Relaxed point defects in Ba2Y2O5 (C2/m)

Each is one defect in a periodic cell, named by the atoms that it adds and removes. Nearby atoms may have rearranged, and its site needn't be the most stable one. Unless it was free, the lattice is the bulk crystal's, which may come from another functional.

P in place of one O atom (Ba16O39PY16, charge +2, atomic moments summing to 0.5 μB), loosely relaxed in r2SCAN:
72
Lattice="3.9297 -8.5982 -5.8923 -3.9297 -8.5982 5.8923 -12.3456 0 0.0025" pbc="T T T"
Ba -3.947 -8.608 -5.709
O -4.699 -10.845 -4.313
O -4.7 -6.366 -4.312
O -7.813 -10.796 -3.765
Y -7.938 -8.609 -3.843
O 1.636 -8.608 -3.771
O -7.814 -6.424 -3.763
O -2.005 -8.61 -3.6
Y -2.548 -10.833 -3.478
Y -2.549 -6.386 -3.477
Y 0.176 -12.871 -2.454
Y 0.177 -4.348 -2.455
Y -5.85 -10.847 -2.443
O -6.307 -8.609 -2.389
Y -5.85 -6.372 -2.442
P -10.007 -8.607 -2.271
O -6.595 -12.944 -2.235
O -0.582 -10.783 -2.191
Y -0.299 -8.609 -2.193
O -0.582 -6.435 -2.192
O -6.594 -4.274 -2.236
O -9.876 -12.779 -1.613
O -3.71 -10.846 -1.613
O -3.71 -6.382 -1.612
O -9.875 -4.447 -1.614
Ba -10.528 -14.942 -0.304
Ba -10.528 -2.279 -0.305
Ba -4.462 -8.611 -0.19
Ba -4.49 -12.98 -0.126
Ba -4.489 -4.241 -0.128
O -6.14 -15.093 0.007
O -0.029 -12.913 -0.004
Ba -10.778 -10.831 -0.013
O -6.188 -10.718 -0.016
O -0.127 -8.609 0.023
O -6.187 -6.501 -0.016
Ba -10.778 -6.39 -0.014
O -0.028 -4.307 -0.006
O -6.139 -2.125 0.006
Ba -1.615 -15.042 0.128
Ba -7.838 -12.815 0.132
Ba -7.83 -8.607 0.103
Ba -7.837 -4.401 0.131
Ba -1.614 -2.176 0.127
Ba -1.818 -10.839 0.255
Ba -1.817 -6.377 0.254
O -2.484 -13.005 1.641
O -8.672 -10.69 1.621
O -2.481 -8.605 1.634
O -8.671 -6.518 1.621
O -2.484 -4.207 1.642
O -5.766 -12.876 2.229
O -5.752 -8.61 2.209
O -5.765 -4.344 2.229
O -11.997 -10.777 2.322
O -11.997 -6.443 2.321
Y -6.414 -10.728 2.445
Y -6.414 -6.491 2.446
Y -12.558 -12.952 2.469
Y -12.625 -8.609 2.474
Y -12.558 -4.266 2.469
Y -3.719 -8.609 3.432
Y -9.872 -10.721 3.487
Y -9.872 -6.498 3.487
O -4.345 -10.777 3.62
O -4.345 -6.44 3.621
O -10.552 -8.609 3.688
O -7.606 -10.693 4.308
O -13.829 -8.612 4.294
O -7.605 -6.533 4.309
Ba -8.39 -8.61 5.837
O -3.94 -8.608 5.791

P in place of one O atom (Ba16O39PY16, charge -1), loosely relaxed in r2SCAN:
72
Lattice="3.9297 -8.5982 -5.8923 -3.9297 -8.5982 5.8923 -12.3456 0 0.0025" pbc="T T T"
Ba -3.979 -8.598 -5.55
O 1.359 -8.603 -4.285
O -8.342 -10.832 -3.653
O -8.376 -6.374 -3.662
O -1.861 -8.601 -3.566
Y -2.423 -10.821 -3.464
Y -8.816 -8.6 -3.515
Y -2.417 -6.376 -3.466
P -6.135 -8.592 -3.018
Y 0.239 -12.958 -2.367
Y -5.699 -11.05 -2.408
Y 0.174 -8.601 -2.422
Y -5.679 -6.142 -2.394
Y 0.236 -4.241 -2.372
O -6.649 -13.024 -2.287
O -0.394 -10.786 -2.28
O -0.39 -6.415 -2.282
O -6.651 -4.179 -2.293
O -9.907 -13.009 -1.563
O -3.609 -10.924 -1.591
O -9.9 -8.607 -1.596
O -3.599 -6.279 -1.587
O -9.91 -4.198 -1.564
Ba -10.652 -10.741 -0.16
Ba -4.396 -8.606 -0.194
Ba -10.651 -6.46 -0.168
O -0.043 -8.6 -0.081
Ba -4.45 -12.982 -0.043
O -0.047 -12.881 -0.009
O -6.079 -10.757 -0.038
Ba -7.768 -8.596 -0.017
O -6.074 -6.439 -0.038
O -0.046 -4.316 -0.01
Ba -4.446 -4.212 -0.037
Ba -10.695 -15.102 0.074
O -6.134 -15.066 0.054
Ba -1.727 -15.027 0.133
Ba -7.85 -12.807 0.07
Ba -1.668 -10.731 0.138
Ba -1.666 -6.465 0.139
Ba -7.849 -4.389 0.067
Ba -1.721 -2.172 0.131
Ba -10.693 -2.099 0.063
O -6.136 -2.135 0.053
O -8.507 -14.655 1.633
O -8.636 -10.627 1.57
O -8.634 -6.56 1.567
O -8.513 -2.536 1.628
O -2.5 -12.813 1.654
O -2.451 -8.594 1.67
O -2.497 -4.374 1.657
O -11.921 -10.686 2.205
O -5.724 -8.6 2.183
O -11.917 -6.514 2.202
O -5.715 -12.843 2.261
O -5.716 -4.355 2.262
Y -6.404 -10.717 2.421
Y -6.403 -6.481 2.422
Y -12.662 -12.843 2.456
Y -12.624 -8.599 2.524
Y -12.659 -4.358 2.456
Y -9.865 -10.686 3.426
Y -9.863 -6.515 3.424
Y -3.711 -8.598 3.499
O -4.394 -10.719 3.668
O -10.582 -8.6 3.724
O -4.394 -6.477 3.67
O -7.663 -10.735 4.23
O -7.664 -6.474 4.228
O -13.824 -8.601 4.379
Ba -8.448 -8.601 5.775
O -4.074 -8.601 5.85

P in place of one O atom (Ba16O39PY16, atomic moments summing to 0.7 μB), relaxed in r2SCAN:
72
Lattice="3.9297 -8.5982 -5.8923 -3.9297 -8.5982 5.8923 -12.3456 0 0.0025" pbc="T T T"
Ba -3.925 -8.621 -5.66
O 1.377 -8.566 -4.255
O -4.652 -6.212 -4.246
O -1.874 -8.608 -3.559
O -8.222 -6.364 -3.554
Y -2.435 -10.834 -3.468
O -8.059 -10.732 -3.497
Y -8.839 -8.53 -3.516
Y -2.463 -6.407 -3.431
P -6.077 -8.638 -3.227
Y 0.247 -12.941 -2.392
Y -5.722 -11.101 -2.404
Y 0.161 -8.594 -2.395
Y -5.839 -6.159 -2.397
Y 0.229 -4.247 -2.364
O -0.401 -10.78 -2.266
O -6.621 -4.164 -2.287
O -6.644 -13.049 -2.244
O -0.428 -6.412 -2.239
O -9.892 -12.966 -1.578
O -3.624 -10.924 -1.594
O -9.906 -8.586 -1.598
O -3.681 -6.324 -1.587
O -9.916 -4.211 -1.575
Ba -4.413 -8.612 -0.203
O -6.116 -10.759 -0.076
Ba -10.659 -10.748 -0.146
O -6.155 -6.492 -0.116
Ba -10.665 -6.448 -0.14
Ba -4.445 -4.22 -0.079
Ba -10.683 -15.101 -0.004
Ba -4.471 -12.986 -0.02
O -0.04 -12.892 0.003
Ba -7.809 -8.63 0.01
O -0.043 -8.589 -0.044
O -12.366 -4.258 0.043
Ba -10.656 -2.092 0.011
O -6.132 -2.131 0.022
O -6.149 -15.079 0.056
Ba -1.713 -14.993 0.108
Ba -7.87 -12.86 0.117
Ba -1.684 -10.741 0.133
Ba -7.86 -4.4 0.067
Ba -1.701 -2.146 0.139
Ba -1.691 -6.429 0.161
O -8.624 -10.65 1.592
O -2.478 -8.584 1.63
O -8.633 -6.577 1.583
O -8.508 -2.582 1.641
O -2.502 -12.837 1.663
O -2.472 -4.302 1.652
O -11.923 -10.691 2.221
O -5.731 -8.598 2.171
O -11.944 -6.472 2.22
O -5.704 -4.364 2.225
O -5.754 -12.861 2.276
Y -6.406 -10.722 2.432
Y -6.411 -6.483 2.418
Y -12.661 -12.827 2.454
Y -12.626 -8.588 2.477
Y -12.613 -4.313 2.465
Y -9.855 -10.673 3.44
Y -9.856 -6.522 3.438
Y -3.709 -8.597 3.467
O -4.392 -10.721 3.669
O -10.585 -8.593 3.691
O -4.383 -6.471 3.653
O -7.644 -6.472 4.244
O -7.627 -10.708 4.261
O -13.836 -8.599 4.329
Ba -8.421 -8.591 5.804
O -4.077 -8.577 5.87

Rb in place of one Ba atom (Ba15O40RbY16, charge +1), loosely relaxed in r2SCAN:
72
Lattice="3.9297 -8.5982 -5.8923 -3.9297 -8.5982 5.8923 -12.3456 0 0.0025" pbc="T T T"
Rb -4.085 -8.599 -5.785
O 1.626 -8.598 -4.348
O -4.705 -10.892 -4.23
O -4.706 -6.301 -4.228
O -8.015 -10.736 -3.656
O -1.745 -8.601 -3.656
O -8.014 -6.466 -3.658
Y -2.505 -10.719 -3.52
Y -2.505 -6.482 -3.521
Y -8.603 -8.6 -3.334
Y 0.209 -12.892 -2.472
Y 0.282 -8.601 -2.518
Y 0.21 -4.311 -2.474
Y -5.915 -10.763 -2.42
Y -5.914 -6.438 -2.418
O -6.623 -12.885 -2.285
O -0.36 -10.73 -2.268
O -0.361 -6.471 -2.269
O -6.623 -4.315 -2.285
O -6.571 -8.599 -2.218
O -9.884 -12.869 -1.637
O -3.68 -10.695 -1.619
O -9.858 -8.605 -1.603
O -3.68 -6.515 -1.62
O -9.884 -4.339 -1.637
Ba -4.473 -12.892 -0.155
Ba -10.62 -10.772 -0.157
Ba -4.458 -8.603 -0.171
Ba -10.62 -6.433 -0.161
Ba -4.474 -4.311 -0.154
O -6.137 -14.986 -0.016
Ba -10.596 -14.829 -0.044
O -0.025 -12.874 -0.015
O -6.153 -10.752 -0.007
O -6.151 -6.45 -0.006
O -0.025 -4.328 -0.015
Ba -10.596 -2.378 -0.043
O -6.136 -2.215 -0.015
Ba -1.701 -15.01 0.132
Ba -7.815 -12.878 0.114
Ba -1.675 -10.765 0.094
O -12.265 -8.601 0.055
Ba -1.676 -6.434 0.093
Ba -7.813 -4.323 0.113
Ba -1.702 -2.189 0.132
Ba -7.852 -8.599 0.211
O -2.479 -12.893 1.591
O -8.642 -10.775 1.624
O -8.642 -6.418 1.623
O -2.48 -4.302 1.591
O -2.32 -8.597 1.791
Y -12.426 -8.6 2.239
O -5.824 -8.602 2.209
O -5.747 -12.926 2.256
O -11.938 -10.76 2.259
O -11.938 -6.441 2.257
O -5.747 -4.277 2.256
Y -12.588 -12.9 2.446
Y -6.435 -10.793 2.437
Y -6.436 -6.409 2.436
Y -12.589 -4.301 2.445
Y -3.861 -8.602 3.306
Y -9.871 -10.767 3.462
O -10.479 -8.6 3.516
Y -9.869 -6.435 3.462
O -4.402 -10.748 3.627
O -4.401 -6.455 3.625
O -7.62 -10.769 4.279
O -7.619 -6.441 4.279
O -14.614 -8.606 4.915
O -15.932 -8.601 5.702
Ba -8.519 -8.601 5.724

Rb in place of one Ba atom (Ba15O40RbY16, charge +2, atomic moments summing to 0.9 μB), loosely relaxed in r2SCAN:
72
Lattice="3.9297 -8.5982 -5.8923 -3.9297 -8.5982 5.8923 -12.3456 0 0.0025" pbc="T T T"
Rb -4.084 -8.597 -5.798
O 1.624 -8.597 -4.349
O -4.669 -10.883 -4.242
O -4.67 -6.311 -4.24
O -7.997 -10.736 -3.655
O -1.751 -8.601 -3.659
O -7.997 -6.465 -3.655
Y -2.492 -10.72 -3.487
Y -2.493 -6.482 -3.489
Y -8.601 -8.6 -3.339
Y 0.208 -12.893 -2.471
Y 0.286 -8.601 -2.515
Y 0.207 -4.309 -2.471
Y -5.908 -10.76 -2.435
Y -5.909 -6.441 -2.434
O -6.607 -12.884 -2.283
O -0.377 -10.73 -2.267
O -0.378 -6.471 -2.268
O -6.608 -4.316 -2.282
O -6.558 -8.6 -2.217
O -9.881 -12.872 -1.641
O -3.7 -10.702 -1.613
O -9.856 -8.604 -1.607
O -3.699 -6.507 -1.614
O -9.882 -4.338 -1.64
Ba -10.622 -10.772 -0.178
Ba -4.456 -8.601 -0.157
Ba -10.622 -6.433 -0.178
Ba -10.601 -14.825 -0.054
Ba -4.469 -12.878 -0.14
Ba -4.469 -4.329 -0.14
Ba -10.601 -2.384 -0.053
O -6.134 -14.989 -0.015
O -0.026 -12.875 -0.017
O -6.148 -10.748 -0.005
O -12.268 -8.6 0.047
O -6.147 -6.454 -0.004
O -0.027 -4.327 -0.017
O -6.133 -2.212 -0.013
Ba -1.701 -15.004 0.146
Ba -7.816 -12.867 0.105
Ba -1.673 -10.766 0.114
Ba -1.673 -6.433 0.113
Ba -7.815 -4.336 0.105
Ba -1.7 -2.195 0.146
Ba -7.857 -8.599 0.198
O -2.479 -12.891 1.595
O -8.625 -10.779 1.609
O -8.625 -6.416 1.609
O -2.479 -4.305 1.595
O -2.319 -8.596 1.801
O -11.929 -10.761 2.249
Y -12.424 -8.599 2.235
O -5.837 -8.602 2.213
O -11.927 -6.439 2.247
O -5.758 -12.922 2.255
O -5.758 -4.281 2.255
Y -12.586 -12.901 2.442
Y -12.586 -4.299 2.442
Y -6.442 -10.79 2.451
Y -6.441 -6.412 2.45
Y -3.865 -8.601 3.315
Y -9.872 -10.766 3.425
Y -9.871 -6.435 3.426
O -10.468 -8.6 3.508
O -4.418 -10.748 3.633
O -4.417 -6.453 3.632
O -7.661 -10.771 4.288
O -7.66 -6.438 4.286
O -14.632 -8.606 4.935
O -15.955 -8.603 5.71
Ba -8.507 -8.599 5.728

Rb in place of one Ba atom (Ba31O80RbY32, charge -1), relaxed in r2SCAN:
144
Lattice="-7.8594 0 11.7846 -12.3456 8.5982 0.0025 -12.3456 -8.5982 0.0025" pbc="T T T"
O -18.469 -2.235 0.016
O -6.165 -2.134 0.004
O -24.688 0 0.013
O -12.349 0 0.002
O -6.165 2.134 0.004
O -18.468 2.235 0.017
Ba -14.006 -6.45 0.124
Ba -7.856 -4.278 0.121
Ba -14.064 -2.132 0.134
Ba -7.865 0 0.131
Ba -14.064 2.133 0.134
Ba -7.856 4.278 0.121
Ba -14.006 6.45 0.124
Rb -20.266 0 0.197
O -14.813 -4.302 1.626
O -8.648 -2.132 1.625
O -14.833 0 1.61
O -2.467 0 1.627
O -8.648 2.132 1.625
O -14.814 4.302 1.626
O -21.004 -2.313 1.665
O -21.004 2.313 1.665
O -11.926 -6.448 2.252
O -18.098 -4.312 2.277
O -11.932 -2.148 2.256
O -18.095 0 2.302
O -5.75 0 2.268
O -11.932 2.148 2.256
O -18.099 4.312 2.277
O -11.926 6.449 2.252
Y -12.582 -4.301 2.432
Y -18.782 -2.151 2.404
Y -6.408 -2.146 2.445
Y -24.916 0 2.443
Y -12.587 0 2.434
Y -6.408 2.147 2.445
Y -18.782 2.152 2.404
Y -12.582 4.302 2.432
Y -16.061 0 3.446
Y -16.048 -4.301 3.459
Y -22.223 -2.171 3.463
Y -9.877 -2.15 3.458
Y -3.691 0 3.465
Y -9.877 2.15 3.458
Y -22.223 2.17 3.463
Y -16.049 4.301 3.459
O -16.695 -6.454 3.65
O -16.689 -2.157 3.637
O -22.86 0 3.634
O -10.534 0 3.635
O -16.689 2.157 3.637
O -16.695 6.454 3.65
O -10.549 -4.286 3.657
O -10.549 4.286 3.657
O -13.806 -4.304 4.275
O -7.636 -2.151 4.278
O -19.978 -2.139 4.284
O -26.141 0 4.285
O -13.806 0 4.269
O -19.978 2.139 4.285
O -7.636 2.151 4.278
O -13.806 4.305 4.275
Ba -20.758 0 5.749
Ba -8.422 0 5.747
Ba -14.589 -6.45 5.778
Ba -20.758 -4.296 5.763
Ba -14.59 -2.149 5.754
Ba -14.59 2.149 5.754
Ba -20.757 4.296 5.763
Ba -14.589 6.451 5.778
O -16.273 -4.299 5.898
O -22.455 -2.155 5.9
O -10.107 -2.149 5.892
O -28.611 0 5.905
O -16.277 0 5.89
O -10.107 2.149 5.892
O -22.456 2.155 5.9
O -16.273 4.299 5.898
Ba -17.966 -6.457 6.038
Ba -11.804 -4.296 6.031
Ba -17.968 -2.148 6.007
Ba -24.142 0 6.04
Ba -11.798 0 6.023
Ba -17.968 2.148 6.007
Ba -11.804 4.296 6.031
Ba -17.966 6.457 6.039
O -18.751 -4.294 7.511
O -24.918 -2.167 7.518
O -12.578 -2.14 7.507
O -18.748 0 7.509
O -6.423 0 7.465
O -12.578 2.14 7.507
O -24.918 2.167 7.518
O -18.751 4.293 7.51
O -15.858 -2.142 8.144
O -22.023 0 8.144
O -9.694 0 8.132
O -15.857 2.142 8.144
O -15.868 -6.44 8.163
O -22.027 -4.301 8.15
O -22.027 4.301 8.15
O -15.869 6.441 8.163
Y -16.509 -4.292 8.327
Y -22.68 -2.152 8.332
Y -10.336 -2.147 8.325
Y -16.515 0 8.324
Y -10.336 2.147 8.325
Y -22.68 2.152 8.332
Y -16.509 4.292 8.327
Y -28.835 0 8.37
Y -13.797 -2.143 9.345
Y -19.973 0 9.345
Y -7.621 0 9.325
Y -13.797 2.143 9.345
Y -19.969 -4.304 9.358
Y -26.142 -2.154 9.366
Y -26.142 2.154 9.366
Y -19.969 4.304 9.358
O -20.628 -6.45 9.517
O -14.45 -4.283 9.507
O -20.623 -2.149 9.534
O -26.736 0 9.453
O -14.459 0 9.526
O -20.623 2.149 9.534
O -14.45 4.283 9.506
O -20.628 6.45 9.516
O -30.159 0 10.099
O -17.737 -4.297 10.161
O -23.899 -2.15 10.163
O -11.558 -2.136 10.159
O -17.738 0 10.165
O -23.899 2.15 10.163
O -11.558 2.136 10.159
O -17.737 4.297 10.161
Ba -18.445 -6.49 11.645
Ba -18.445 6.49 11.645
Ba -24.677 -4.311 11.663
Ba -18.525 -2.155 11.658
Ba -24.811 0 11.675
Ba -12.331 0 11.661
Ba -18.525 2.155 11.658
Ba -24.677 4.311 11.663
O -20.203 -4.303 11.781
O -20.203 4.303 11.781

Ge in place of one O atom (Ba16GeO39Y16, charge -2), relaxed in r2SCAN:
72
Lattice="3.9297 -8.5982 -5.8923 -3.9297 -8.5982 5.8923 -12.3456 0 0.0025" pbc="T T T"
Ba -3.984 -8.608 -5.547
O 1.316 -8.583 -4.321
O -8.557 -10.826 -3.741
O -8.512 -6.363 -3.737
O -1.833 -8.599 -3.603
Y -2.385 -10.819 -3.477
Y -8.862 -8.595 -3.524
Y -2.403 -6.38 -3.472
Ge -6.13 -8.612 -3.05
Y 0.239 -12.965 -2.368
Y -5.575 -11.092 -2.378
Y 0.177 -8.593 -2.442
Y -5.603 -6.119 -2.378
Y 0.238 -4.233 -2.36
O -6.68 -12.999 -2.326
O -0.367 -10.78 -2.298
O -0.378 -6.412 -2.29
O -6.676 -4.19 -2.313
O -9.908 -13.005 -1.565
O -3.524 -10.943 -1.576
O -9.927 -8.594 -1.597
O -3.543 -6.274 -1.575
O -9.908 -4.204 -1.56
Ba -10.649 -10.733 -0.18
Ba -4.397 -8.602 -0.164
Ba -10.652 -6.464 -0.169
O -0.044 -8.599 -0.089
O -6.131 -15.055 0.033
Ba -4.432 -12.99 -0.02
O -0.051 -12.87 -0.028
Ba -7.842 -12.807 0.045
O -6.013 -10.787 0.027
Ba -7.751 -8.598 -0.019
O -6.031 -6.417 0.015
Ba -7.842 -4.389 0.049
O -0.052 -4.324 -0.023
Ba -4.434 -4.213 -0.037
O -6.122 -2.137 0.036
Ba -10.694 -15.103 0.099
Ba -1.738 -15.026 0.104
Ba -1.645 -10.721 0.142
Ba -1.651 -6.475 0.141
Ba -1.75 -2.159 0.105
Ba -10.705 -2.098 0.107
O -8.638 -10.648 1.538
O -8.641 -6.541 1.545
O -8.474 -14.602 1.637
O -8.461 -2.585 1.631
O -2.506 -12.783 1.659
O -2.426 -8.593 1.683
O -2.509 -4.415 1.651
O -11.918 -10.685 2.193
O -5.732 -8.599 2.206
O -11.923 -6.516 2.197
O -5.701 -12.854 2.27
O -5.694 -4.349 2.258
Y -12.678 -12.847 2.448
Y -6.39 -10.726 2.401
Y -6.392 -6.471 2.402
Y -12.686 -4.345 2.442
Y -12.612 -8.6 2.533
Y -9.867 -10.698 3.399
Y -9.872 -6.495 3.403
Y -3.708 -8.599 3.505
O -4.395 -10.719 3.658
O -10.555 -8.597 3.691
O -4.394 -6.478 3.655
O -7.691 -10.744 4.191
O -7.687 -6.454 4.196
O -13.818 -8.609 4.386
Ba -8.464 -8.594 5.732
O -4.106 -8.596 5.798

Ge in place of one O atom (Ba16GeO39Y16), loosely relaxed in r2SCAN:
72
Lattice="3.9297 -8.5982 -5.8923 -3.9297 -8.5982 5.8923 -12.3456 0 0.0025" pbc="T T T"
Ba -3.921 -8.624 -5.693
O -4.757 -6.444 -4.272
O -4.69 -10.806 -4.245
O 1.515 -8.893 -4.206
O -7.976 -6.563 -3.768
Y -8.549 -8.81 -3.715
O -8.002 -10.865 -3.568
O -1.819 -8.608 -3.627
Y -2.482 -10.791 -3.471
Y -2.515 -6.431 -3.446
Y 0.158 -8.534 -2.488
Y 0.202 -12.897 -2.423
Y -5.901 -10.813 -2.402
Y -5.977 -6.494 -2.416
Y 0.332 -4.319 -2.445
O -0.423 -10.735 -2.258
O -6.523 -8.679 -2.348
O -0.566 -6.425 -2.25
O -6.596 -4.311 -2.292
O -6.606 -12.958 -2.212
Ge -9.237 -6.688 -2.189
O -9.907 -3.712 -1.715
O -9.901 -12.874 -1.585
O -3.686 -10.789 -1.609
O -3.749 -6.477 -1.611
Ba -10.634 -15.027 -0.176
Ba -4.489 -12.913 -0.111
Ba -10.658 -10.761 -0.138
O -12.204 -8.58 -0.119
Ba -4.479 -8.626 -0.131
Ba -4.543 -4.344 -0.113
Ba -10.631 -2.104 -0.068
O -6.176 -15.089 0.032
O -12.336 -12.86 0.025
O -6.164 -10.75 0.003
O -6.151 -2.184 0.019
Ba -1.689 -10.725 0.1
Ba -7.846 -8.551 0.142
O -6.112 -6.495 0.083
Ba -1.738 -6.467 0.126
Ba -10.773 -6.404 0.135
Ba -7.924 -4.39 0.103
O -12.328 -4.345 0.051
Ba -1.71 -2.316 0.062
Ba -1.707 -15.039 0.247
Ba -7.866 -12.896 0.172
O -2.498 -12.822 1.543
O -8.665 -10.732 1.596
O -2.425 -8.612 1.63
O -2.493 -4.369 1.636
O -8.63 -6.486 1.717
O -5.782 -12.899 2.231
O -11.861 -10.714 2.193
O -5.729 -8.611 2.272
O -5.752 -4.329 2.296
Y -6.403 -10.76 2.418
O -12.005 -6.5 2.401
Y -12.604 -12.794 2.45
Y -12.603 -8.636 2.521
Y -6.403 -6.471 2.5
Y -12.617 -4.356 2.497
Y -9.852 -10.767 3.46
Y -3.71 -8.635 3.462
O -4.371 -10.784 3.622
Y -9.852 -6.496 3.564
O -10.531 -8.631 3.701
O -4.346 -6.467 3.7
O -7.64 -10.785 4.255
O -13.809 -8.591 4.319
O -7.613 -6.506 4.359
Ba -8.371 -8.674 5.779
O -3.955 -8.649 5.855

Ge in place of one O atom (Ba16GeO39Y16, charge +2), loosely relaxed in r2SCAN:
72
Lattice="3.9297 -8.5982 -5.8923 -3.9297 -8.5982 5.8923 -12.3456 0 0.0025" pbc="T T T"
Ba -3.94 -8.633 -5.706
O -4.755 -10.793 -4.292
O -4.776 -6.452 -4.274
O 1.543 -8.785 -4.148
O -7.977 -10.824 -3.702
Y -8.573 -8.762 -3.728
O -8.126 -6.431 -3.71
O -1.846 -8.618 -3.631
Y -2.507 -10.787 -3.471
Y -2.528 -6.448 -3.483
Y 0.1 -8.571 -2.477
Y 0.19 -4.382 -2.495
Y 0.211 -12.89 -2.44
Y -5.941 -10.76 -2.432
Y -5.913 -6.446 -2.385
O -0.448 -10.749 -2.26
O -6.677 -8.599 -2.324
O -0.54 -6.459 -2.292
O -6.605 -4.292 -2.335
O -6.62 -12.902 -2.214
Ge -8.932 -6.57 -1.966
O -9.816 -4.814 -1.802
O -9.903 -12.837 -1.577
O -3.731 -10.748 -1.638
O -3.747 -6.457 -1.626
Ba -10.61 -15.049 -0.198
Ba -10.613 -2.277 -0.186
Ba -4.488 -12.867 -0.134
Ba -10.655 -10.732 -0.13
O -12.23 -8.591 -0.134
Ba -4.489 -8.613 -0.106
Ba -4.499 -4.306 -0.102
O 0.035 -4.347 -0.061
O -6.181 -15.061 0.038
O -12.3 -12.853 0.028
O -6.179 -10.721 0.014
O -6.161 -2.176 0.014
O -12.303 -0.068 -0.002
Ba -1.727 -10.682 0.081
O -6.043 -6.471 0.149
Ba -1.764 -6.457 0.122
Ba -1.703 -2.274 0.063
Ba -1.719 -15.034 0.182
Ba -7.87 -12.877 0.177
Ba -7.835 -8.54 0.216
Ba -10.812 -6.435 0.226
Ba -7.824 -4.404 0.166
O -2.449 -12.798 1.594
O -8.671 -10.716 1.606
O -2.431 -8.589 1.632
O -2.463 -4.328 1.631
O -8.63 -6.462 1.737
O -5.759 -12.905 2.247
O -11.915 -10.684 2.222
Y -12.524 -12.75 2.264
O -5.743 -8.618 2.296
O -5.756 -4.317 2.298
Y -6.404 -10.754 2.425
O -12.06 -6.459 2.439
Y -12.62 -8.6 2.54
Y -6.388 -6.463 2.514
Y -12.627 -4.314 2.519
Y -9.841 -10.74 3.476
Y -3.705 -8.636 3.457
O -4.319 -10.795 3.622
Y -9.857 -6.461 3.589
O -10.532 -8.603 3.69
O -4.339 -6.461 3.723
O -7.634 -10.762 4.26
O -13.826 -8.695 4.323
O -7.624 -6.476 4.374
Ba -8.383 -8.651 5.782

Ge in place of one O atom (Ba16GeO39Y16, charge +4), relaxed in r2SCAN:
72
Lattice="3.9297 -8.5982 -5.8923 -3.9297 -8.5982 5.8923 -12.3456 0 0.0025" pbc="T T T"
Ba -4.014 -8.597 -5.762
Ba -0.688 -8.597 -5.644
O -4.697 -10.716 -4.298
O -4.697 -6.471 -4.3
O 1.648 -8.594 -4.146
O -7.993 -10.658 -3.741
O -7.995 -6.541 -3.744
Y -2.496 -10.744 -3.397
O -1.926 -8.599 -3.415
Y -2.495 -6.453 -3.398
Y -8.654 -8.599 -3.141
Y -5.921 -10.752 -2.478
Y -5.92 -6.444 -2.48
Y 0.26 -12.873 -2.442
Y 0.262 -4.323 -2.439
O -6.581 -12.882 -2.272
Y 0.278 -8.598 -2.287
O -6.58 -4.312 -2.274
O -0.375 -10.733 -2.248
O -0.377 -6.461 -2.247
O -6.578 -8.597 -2.118
O -9.845 -12.867 -1.626
O -3.734 -10.822 -1.622
O -3.734 -6.381 -1.623
O -9.842 -4.338 -1.625
O -9.843 -8.601 -1.402
Ba -4.44 -8.599 -0.264
Ba -10.617 -14.921 -0.203
Ba -4.471 -12.904 -0.152
Ba -4.471 -4.292 -0.154
Ba -10.614 -2.279 -0.204
Ba -10.618 -10.79 -0.052
Ba -10.618 -6.409 -0.05
O -6.084 -15.051 -0.038
O -12.317 -12.902 0.035
O -12.316 -4.294 0.036
O -6.084 -2.144 -0.038
Ba -7.841 -12.943 0.108
O -6.094 -10.782 0.075
Ba -1.666 -10.769 0.122
O -12.294 -8.598 0.073
O -6.092 -6.414 0.075
Ba -1.667 -6.425 0.124
Ba -7.837 -4.25 0.109
Ba -1.695 -14.944 0.32
Ba -7.848 -8.598 0.31
Ba -1.688 -2.246 0.322
O -2.432 -8.594 1.503
O -2.482 -12.866 1.611
O -2.484 -4.322 1.608
O -8.574 -10.876 1.713
O -8.572 -6.311 1.712
O -5.699 -12.952 2.27
Y -6.34 -10.904 2.293
O -11.917 -10.743 2.327
O -5.867 -8.599 2.314
O -11.915 -6.453 2.326
Y -6.339 -6.292 2.291
O -5.699 -4.245 2.267
Y -12.566 -8.598 2.419
Y -12.52 -12.889 2.455
Y -12.52 -4.308 2.456
Y -3.573 -8.597 3.248
Y -9.896 -10.688 3.48
Y -9.894 -6.505 3.48
O -4.302 -10.71 3.639
O -10.592 -8.596 3.638
O -4.305 -6.485 3.644
Ge -6.33 -8.598 4.149
O -7.444 -10.126 4.177
O -7.448 -7.074 4.172
O -13.998 -8.603 4.327
